Relaxed crystal structures

LiAlS2 (P3221), relaxed in r2SCAN:
{"group": "P3_221", "cell": {"a": 6.119, "c": 7.174}, "sites": [["Al", "3a", 0.4259, 0, "2/3"], ["Li", "3b", 0.3541, 0, "1/6"], ["S", "6c", 0.6662, 0.0484, 0.4129]]}

Li2SiS3 (Cc), relaxed in r2SCAN:
{"group": "Cc", "cell": {"a": 6.488, "b": 11.891, "c": 6.234, "beta": 103.75}, "sites": [["Si", "4a", 0, 0.0815, 0], ["Li", "4a", -0.0347, 0.4068, -0.027], ["Li", "4a", -0.0194, 0.7508, -0.0221], ["S", "4a", 0.3282, 0.081, 0.0777], ["S", "4a", 0.8714, 0.9332, 0.1381], ["S", "4a", 0.8593, 0.2254, 0.0894]]}

Li2SiS3 (Cc), relaxed in PBEsol:
{"group": "Cc", "cell": {"a": 6.424, "b": 11.874, "c": 6.181, "beta": 103.15}, "sites": [["Si", "4a", 0, 0.0817, 0], ["Li", "4a", -0.0353, 0.4061, -0.0285], ["Li", "4a", -0.0202, 0.7522, -0.0203], ["S", "4a", 0.3315, 0.081, 0.0756], ["S", "4a", 0.8689, 0.9329, 0.1375], ["S", "4a", 0.858, 0.2263, 0.0916]]}

Li2GeS3 (Fdd2), relaxed in r2SCAN:
{"group": "Fdd2", "cell": {"a": 7.936, "b": 23.827, "c": 10.285}, "sites": [["Li", "8a", 0, 0, 0], ["Li", "8a", 0, 0, 0.5028], ["Li", "16b", 0.0149, 0.1722, -0.0013], ["Ge", "16b", 0.977, 0.1659, 0.4987], ["S", "16b", 0.2282, 0.1615, 0.6145], ["S", "16b", 0.7656, 0.164, 0.6299], ["S", "16b", 0.0017, 0.2405, 0.3796]]}

Li2WS4 (I-4), relaxed in r2SCAN:
{"group": "I-4", "cell": {"a": 5.517, "c": 10.77}, "sites": [["W", "2a", 0, 0, 0], ["Li", "2b", 0, 0, 0.5], ["Li", "2c", 0, 0.5, 0.25], ["S", "8g", 0.2363, 0.2186, 0.1199]]}

Li2SiS3 (Pna21), relaxed in r2SCAN:
{"group": "Pna2_1", "cell": {"a": 6.275, "b": 11.907, "c": 6.272}, "sites": [["Si", "4a", 0.8075, 0.8317, 0], ["Li", "4a", 0.8468, 0.1565, 0.9643], ["Li", "4a", 0.8272, 0.5021, -0.0251], ["S", "4a", 0.7991, 0.8292, 0.3297], ["S", "4a", 0.1343, 0.815, 0.8696], ["S", "4a", 0.6919, 0.9777, 0.8606]]}

Li2SiS3 (P42/mnm), relaxed in r2SCAN:
{"group": "P4_2/mnm", "cell": {"a": 6.463, "c": 11.691}, "sites": [["Si", "4g", 0.1681, 0.8319, 0], ["Li", "8j", 0.1653, 0.8347, 0.3334], ["S", "4f", 0.1726, 0.1726, 0], ["S", "8j", 0.2119, 0.2119, 0.3495]]}
